Relaxed crystal structures

YSnP2 (R-3m), relaxed in r2SCAN:
{"group": "R-3m", "cell": {"a": 3.944, "c": 20.072}, "sites": [["Y", "3a", 0, 0, 0], ["Sn", "3b", 0, 0, 0.5], ["P", "6c", 0, 0, 0.2493]]}

YSnP2 (P4/mmm), relaxed in r2SCAN:
{"group": "P4/mmm", "cell": {"a": 3.97, "c": 5.74}, "sites": [["Y", "1a", 0, 0, 0], ["Sn", "1d", 0.5, 0.5, 0.5], ["P", "1c", 0.5, 0.5, 0], ["P", "1b", 0, 0, 0.5]]}

Sn4P3S (Pm-3m), relaxed in PBEsol:
{"group": "Pm-3m", "cell": {"a": 5.557}, "sites": [["Sn", "1a", 0, 0, 0], ["Sn", "3c", 0, 0.5, 0.5], ["P", "3d", 0.5, 0, 0], ["S", "1b", 0.5, 0.5, 0.5]]}

Sn4P3S (Pm-3m), relaxed in r2SCAN:
{"group": "Pm-3m", "cell": {"a": 5.615}, "sites": [["Sn", "1a", 0, 0, 0], ["Sn", "3c", 0, 0.5, 0.5], ["P", "3d", 0.5, 0, 0], ["S", "1b", 0.5, 0.5, 0.5]]}

Sn2PS (R-3m), relaxed in r2SCAN:
{"group": "R-3m", "cell": {"a": 3.988, "c": 19.759}, "sites": [["P", "3a", 0, 0, 0], ["S", "3b", 0, 0, 0.5], ["Sn", "6c", 0, 0, 0.2542]]}

AgSn3P4 (Pm-3m), relaxed in PBEsol:
{"group": "Pm-3m", "cell": {"a": 5.413}, "sites": [["Ag", "1a", 0, 0, 0], ["Sn", "3c", 0, 0.5, 0.5], ["P", "3d", 0.5, 0, 0], ["P", "1b", 0.5, 0.5, 0.5]]}

AgSn3P4 (Pm-3m), relaxed in r2SCAN:
{"group": "Pm-3m", "cell": {"a": 5.459}, "sites": [["Ag", "1a", 0, 0, 0], ["Sn", "3c", 0, 0.5, 0.5], ["P", "3d", 0.5, 0, 0], ["P", "1b", 0.5, 0.5, 0.5]]}

Sn6As2P3S (Cmmm), relaxed in r2SCAN:
{"group": "Cmmm", "cell": {"a": 16.997, "b": 5.653, "c": 5.654}, "sites": [["S", "2a", 0, 0, 0], ["As", "4g", 0.3337, 0, 0], ["Sn", "2b", 0.5, 0, 0], ["Sn", "4g", 0.1676, 0, 0], ["Sn", "2d", 0, 0, 0.5], ["Sn", "4h", 0.3338, 0, 0.5], ["P", "2c", 0.5, 0, 0.5], ["P", "4h", 0.167, 0, 0.5]]}

Sn8P7S (Fm-3m), relaxed in r2SCAN:
{"group": "Fm-3m", "cell": {"a": 11.167}, "sites": [["S", "4a", 0, 0, 0], ["P", "4b", 0.5, 0.5, 0.5], ["P", "24d", 0, 0.25, 0.25], ["Sn", "24e", 0.2543, 0, 0], ["Sn", "8c", 0.25, 0.25, 0.25]]}

Sn9P8S (I4/mmm), relaxed in PBEsol:
{"group": "I4/mmm", "cell": {"a": 11.736, "c": 5.529}, "sites": [["S", "2a", 0, 0, 0], ["P", "8h", 0.3346, 0.3346, 0], ["P", "8i", 0.3331, 0, 0], ["Sn", "2b", 0, 0, 0.5], ["Sn", "8h", 0.1704, 0.1704, 0], ["Sn", "8j", 0.1673, 0.5, 0]]}

CdSn3P8 (R-3), relaxed in PBEsol:
{"group": "R-3", "cell": {"a": 8.921, "c": 10.803}, "sites": [["Cd", "3a", 0, 0, 0], ["Sn", "9e", 0.5, 0, 0], ["P", "6c", 0, 0, 0.4015], ["P", "18f", 0.2277, 0.9618, 0.8677]]}

Sn3SbP4 (Pm-3m), relaxed in r2SCAN:
{"group": "Pm-3m", "cell": {"a": 5.562}, "sites": [["Sb", "1a", 0, 0, 0], ["Sn", "3c", 0, 0.5, 0.5], ["P", "3d", 0.5, 0, 0], ["P", "1b", 0.5, 0.5, 0.5]]}
